Relaxed surfaces of Tb3Zr2B8Mg2Na2 (P-3m1)

Miller indices refer to the conventional cell with roughly a = 3.2 Å, c = 29.8 Å. A slab's termination, or an adsorbate's site, needn't be the most stable one. Unless it was free, the lattice is the bulk crystal's, which may come from another functional.

A (0001) slab (8 B, 2 Mg, 2 Na, 3 Tb and 2 Zr atoms), relaxed in r2SCAN+rVV10:
17
Lattice="3.2318 0 0 -1.6159 2.7988 0 0 0 41.9538" pbc="T T F"
Na 0 1.866 7.68
Mg 1.616 0.933 10.596
Tb 0 0 13.599
B 1.616 0.933 15.497
B 0 1.866 15.5
Zr 0 0 17.245
B 1.616 0.933 18.996
B 0 1.866 18.996
Tb 0 0 20.977
B 1.616 0.933 22.957
B 0 1.866 22.958
Zr 0 0 24.709
B 1.616 0.933 26.453
B 0 1.866 26.457
Tb 0 0 28.355
Mg 0 1.866 31.357
Na 1.616 0.933 34.274
